Relaxed surfaces of Ca2Th2Y8C15 (P2/m)

Miller indices refer to the conventional cell with roughly a = 13.8 Å, b = 3.7 Å, c = 19.8 Å, beta = 119.7°. A slab's termination, or an adsorbate's site, needn't be the most stable one. Unless it was free, the lattice is the bulk crystal's, which may come from another functional.

A (001) slab (30 C, 4 Ca, 4 Th and 16 Y atoms), relaxed in RPBE:
54
Lattice="3.7324 0 0 0 14.0312 0 0 0 31.9162" pbc="T T F"
C 1.866 12.247 7.924
C 1.866 13.526 7.867
Ca 0 6.453 8.262
Y 1.866 1.837 8.627
C 1.866 4.26 8.922
Th 1.866 9.825 8.864
C 1.866 5.421 9.563
Y 0 13.054 9.627
C 0 8.483 9.982
C 0 1.411 10.154
Y 0 3.889 10.725
C 1.866 11.522 10.667
Th 1.866 7.187 11.323
C 1.866 12.535 11.538
Y 1.866 1.091 11.879
Ca 0 10.302 11.938
C 1.866 3.484 12.403
C 1.866 4.822 12.552
C 1.866 8.712 13.61
C 1.866 10.019 13.785
Y 0 3.352 14.218
Y 1.866 12.438 14.307
C 1.866 0.954 14.608
Y 1.866 6.363 14.83
C 1.866 2.079 15.339
Y 0 9.641 15.494
C 0 5.073 15.958
C 0 12.088 15.958
Y 0 0.504 16.422
C 1.866 8.066 16.577
Y 1.866 3.782 17.087
C 1.866 9.191 17.309
Y 1.866 11.738 17.609
Y 0 6.793 17.698
C 1.866 0.126 18.131
C 1.866 1.434 18.306
C 1.866 5.324 19.365
C 1.866 6.661 19.513
Y 1.866 9.054 20.038
Ca 0 13.875 19.978
C 1.866 11.641 20.378
Th 1.866 2.958 20.593
Y 0 6.256 21.191
C 1.866 12.654 21.249
C 0 8.734 21.763
C 0 1.662 21.935
Y 0 11.122 22.289
C 1.866 4.724 22.354
C 1.866 5.885 22.994
Th 1.866 0.32 23.052
Y 1.866 8.308 23.289
Ca 0 3.692 23.654
C 1.866 10.65 24.05
C 1.866 11.929 23.992

A (001) slab with N added as an adsorbate (60 C, 8 Ca, 1 N, 8 Th and 32 Y atoms), relaxed in RPBE with the first 84 atoms held:
109
Lattice="7.4647 0 0 0 14.0312 0 0 0 31.9162" pbc="T T F"
C 1.866 13.526 6.617
C 5.599 13.526 6.617
C 1.866 12.247 6.674
C 5.599 12.247 6.674
Ca 0 6.453 7.012
Ca 3.732 6.453 7.012
Y 1.866 1.837 7.377
Y 5.599 1.837 7.377
Th 1.866 9.825 7.614
Th 5.599 9.825 7.614
C 1.866 4.26 7.672
C 5.599 4.26 7.672
C 1.866 5.421 8.313
C 5.599 5.421 8.313
Y 0 13.054 8.377
Y 3.732 13.054 8.377
C 0 8.483 8.732
C 3.732 8.483 8.732
C 0 1.411 8.904
C 3.732 1.411 8.904
C 1.866 11.522 9.417
C 5.599 11.522 9.417
Y 0 3.889 9.475
Y 3.732 3.889 9.475
Th 1.866 7.187 10.073
Th 5.599 7.187 10.073
C 1.866 12.535 10.288
C 5.599 12.535 10.288
Y 1.866 1.091 10.629
Y 5.599 1.091 10.629
Ca 0 10.302 10.688
Ca 3.732 10.302 10.688
C 1.866 3.484 11.153
C 5.599 3.484 11.153
C 1.866 4.822 11.302
C 5.599 4.822 11.302
C 1.866 8.712 12.36
C 5.599 8.712 12.36
C 1.866 10.019 12.535
C 5.599 10.019 12.535
Y 0 3.352 12.968
Y 3.732 3.352 12.968
Y 1.866 12.438 13.057
Y 5.599 12.438 13.057
C 1.866 0.954 13.358
C 5.599 0.954 13.358
Y 1.866 6.363 13.58
Y 5.599 6.363 13.58
C 1.866 2.079 14.089
C 5.599 2.079 14.089
Y 0 9.641 14.244
Y 3.732 9.641 14.244
C 0 5.073 14.708
C 3.732 5.073 14.708
C 0 12.088 14.708
C 3.732 12.088 14.708
Y 0 0.504 15.172
Y 3.732 0.504 15.172
C 1.866 8.066 15.327
C 5.599 8.066 15.327
Y 1.866 3.782 15.837
Y 5.599 3.782 15.837
C 1.866 9.191 16.059
C 5.599 9.191 16.059
Y 0 6.793 16.448
Y 3.732 6.793 16.448
Y 1.866 11.738 16.359
Y 5.599 11.738 16.359
C 1.866 0.126 16.881
C 5.599 0.126 16.881
C 1.866 1.434 17.056
C 5.599 1.434 17.056
C 1.866 5.324 18.115
C 5.599 5.324 18.115
C 1.866 6.661 18.263
C 5.599 6.661 18.263
Ca 0 13.875 18.728
Ca 3.732 13.875 18.728
Y 1.866 9.054 18.788
Y 5.599 9.054 18.788
C 1.866 11.641 19.128
C 5.599 11.641 19.128
Th 1.866 2.958 19.343
Th 5.599 2.958 19.343
Y 0 6.299 19.947
Y 3.732 6.262 19.962
C 1.859 12.643 19.994
C 5.607 12.643 19.994
C 3.733 1.766 20.324
C 0 8.745 20.518
C 3.732 8.742 20.536
C 0.001 1.793 20.64
C 1.911 4.727 21.138
C 5.555 4.727 21.139
Y 0 11.12 21.069
Y 3.732 11.124 21.077
C 1.86 5.886 21.77
C 5.605 5.886 21.771
Th 1.963 0.363 21.981
Th 5.502 0.364 21.98
Y 1.866 8.307 22.053
Y 5.598 8.307 22.053
Ca 0 3.759 22.348
Ca 3.733 3.435 22.369
C 1.864 10.629 22.823
C 5.6 10.63 22.823
C 1.854 11.906 22.778
C 5.61 11.907 22.778
N 3.732 1.183 23.043

A (001) slab with N added as an adsorbate (60 C, 8 Ca, 1 N, 8 Th and 32 Y atoms), relaxed in RPBE with the first 84 atoms held:
109
Lattice="7.4647 0 0 0 14.0312 0 0 0 31.9162" pbc="T T F"
C 1.866 13.526 6.617
C 5.599 13.526 6.617
C 1.866 12.247 6.674
C 5.599 12.247 6.674
Ca 0 6.453 7.012
Ca 3.732 6.453 7.012
Y 1.866 1.837 7.377
Y 5.599 1.837 7.377
Th 1.866 9.825 7.614
Th 5.599 9.825 7.614
C 1.866 4.26 7.672
C 5.599 4.26 7.672
C 1.866 5.421 8.313
C 5.599 5.421 8.313
Y 0 13.054 8.377
Y 3.732 13.054 8.377
C 0 8.483 8.732
C 3.732 8.483 8.732
C 0 1.411 8.904
C 3.732 1.411 8.904
C 1.866 11.522 9.417
C 5.599 11.522 9.417
Y 0 3.889 9.475
Y 3.732 3.889 9.475
Th 1.866 7.187 10.073
Th 5.599 7.187 10.073
C 1.866 12.535 10.288
C 5.599 12.535 10.288
Y 1.866 1.091 10.629
Y 5.599 1.091 10.629
Ca 0 10.302 10.688
Ca 3.732 10.302 10.688
C 1.866 3.484 11.153
C 5.599 3.484 11.153
C 1.866 4.822 11.302
C 5.599 4.822 11.302
C 1.866 8.712 12.36
C 5.599 8.712 12.36
C 1.866 10.019 12.535
C 5.599 10.019 12.535
Y 0 3.352 12.968
Y 3.732 3.352 12.968
Y 1.866 12.438 13.057
Y 5.599 12.438 13.057
C 1.866 0.954 13.358
C 5.599 0.954 13.358
Y 1.866 6.363 13.58
Y 5.599 6.363 13.58
C 1.866 2.079 14.089
C 5.599 2.079 14.089
Y 0 9.641 14.244
Y 3.732 9.641 14.244
C 0 5.073 14.708
C 3.732 5.073 14.708
C 0 12.088 14.708
C 3.732 12.088 14.708
Y 0 0.504 15.172
Y 3.732 0.504 15.172
C 1.866 8.066 15.327
C 5.599 8.066 15.327
Y 1.866 3.782 15.837
Y 5.599 3.782 15.837
C 1.866 9.191 16.059
C 5.599 9.191 16.059
Y 0 6.793 16.448
Y 3.732 6.793 16.448
Y 1.866 11.738 16.359
Y 5.599 11.738 16.359
C 1.866 0.126 16.881
C 5.599 0.126 16.881
C 1.866 1.434 17.056
C 5.599 1.434 17.056
C 1.866 5.324 18.115
C 5.599 5.324 18.115
C 1.866 6.661 18.263
C 5.599 6.661 18.263
Ca 0 13.875 18.728
Ca 3.732 13.875 18.728
Y 1.866 9.054 18.788
Y 5.599 9.054 18.788
C 1.866 11.641 19.128
C 5.599 11.641 19.128
Th 1.866 2.958 19.343
Th 5.599 2.958 19.343
Y 0.002 6.28 19.945
Y 3.731 6.279 19.945
C 1.866 12.635 19.973
C 5.599 12.674 19.991
C 0.004 8.749 20.528
C 3.729 8.749 20.528
C 3.805 1.665 20.572
C 7.393 1.665 20.572
C 1.866 4.777 21.021
Y 3.761 11.131 21.064
Y 7.436 11.131 21.064
C 5.598 4.71 21.228
C 1.866 5.917 21.693
Th 5.598 0.287 21.752
C 5.598 5.877 21.816
Th 1.867 0.486 22.03
Y 1.866 8.317 22.046
Y 5.599 8.331 22.049
Ca 0.186 3.611 22.471
Ca 3.546 3.611 22.471
C 1.867 10.661 22.817
C 5.598 10.655 22.823
C 1.867 11.936 22.816
C 5.598 11.937 22.783
N 1.866 2.272 23.202

A (001) slab (60 C, 8 Ca, 8 Th and 32 Y atoms), relaxed in RPBE with the first 84 atoms held:
108
Lattice="7.4647 0 0 0 14.0312 0 0 0 31.9162" pbc="T T F"
C 1.866 13.526 6.617
C 5.599 13.526 6.617
C 1.866 12.247 6.674
C 5.599 12.247 6.674
Ca 0 6.453 7.012
Ca 3.732 6.453 7.012
Y 1.866 1.837 7.377
Y 5.599 1.837 7.377
Th 1.866 9.825 7.614
Th 5.599 9.825 7.614
C 1.866 4.26 7.672
C 5.599 4.26 7.672
C 1.866 5.421 8.313
C 5.599 5.421 8.313
Y 0 13.054 8.377
Y 3.732 13.054 8.377
C 0 8.483 8.732
C 3.732 8.483 8.732
C 0 1.411 8.904
C 3.732 1.411 8.904
C 1.866 11.522 9.417
C 5.599 11.522 9.417
Y 0 3.889 9.475
Y 3.732 3.889 9.475
Th 1.866 7.187 10.073
Th 5.599 7.187 10.073
C 1.866 12.535 10.288
C 5.599 12.535 10.288
Y 1.866 1.091 10.629
Y 5.599 1.091 10.629
Ca 0 10.302 10.688
Ca 3.732 10.302 10.688
C 1.866 3.484 11.153
C 5.599 3.484 11.153
C 1.866 4.822 11.302
C 5.599 4.822 11.302
C 1.866 8.712 12.36
C 5.599 8.712 12.36
C 1.866 10.019 12.535
C 5.599 10.019 12.535
Y 0 3.352 12.968
Y 3.732 3.352 12.968
Y 1.866 12.438 13.057
Y 5.599 12.438 13.057
C 1.866 0.954 13.358
C 5.599 0.954 13.358
Y 1.866 6.363 13.58
Y 5.599 6.363 13.58
C 1.866 2.079 14.089
C 5.599 2.079 14.089
Y 0 9.641 14.244
Y 3.732 9.641 14.244
C 0 5.073 14.708
C 3.732 5.073 14.708
C 0 12.088 14.708
C 3.732 12.088 14.708
Y 0 0.504 15.172
Y 3.732 0.504 15.172
C 1.866 8.066 15.327
C 5.599 8.066 15.327
Y 1.866 3.782 15.837
Y 5.599 3.782 15.837
C 1.866 9.191 16.059
C 5.599 9.191 16.059
Y 0 6.793 16.448
Y 3.732 6.793 16.448
Y 1.866 11.738 16.359
Y 5.599 11.738 16.359
C 1.866 0.126 16.881
C 5.599 0.126 16.881
C 1.866 1.434 17.056
C 5.599 1.434 17.056
C 1.866 5.324 18.115
C 5.599 5.324 18.115
C 1.866 6.661 18.263
C 5.599 6.661 18.263
Ca 0 13.875 18.728
Ca 3.732 13.875 18.728
Y 1.866 9.054 18.788
Y 5.599 9.054 18.788
C 1.866 11.641 19.128
C 5.599 11.641 19.128
Th 1.866 2.958 19.343
Th 5.599 2.958 19.343
Y 0 6.258 19.942
Y 3.732 6.257 19.942
C 1.866 12.658 19.994
C 5.599 12.657 19.994
C 0 8.735 20.516
C 3.732 8.734 20.516
C 0 1.657 20.683
C 3.732 1.656 20.681
Y 0 11.12 21.04
Y 3.732 11.119 21.038
C 1.866 4.726 21.103
C 5.598 4.726 21.103
C 1.866 5.888 21.745
C 5.599 5.887 21.745
Th 1.866 0.321 21.805
Th 5.599 0.321 21.805
Y 1.867 8.309 22.043
Y 5.598 8.309 22.043
Ca 0 3.692 22.401
Ca 3.732 3.691 22.401
C 1.865 11.932 22.747
C 5.599 11.932 22.747
C 1.866 10.653 22.801
C 5.598 10.653 22.801
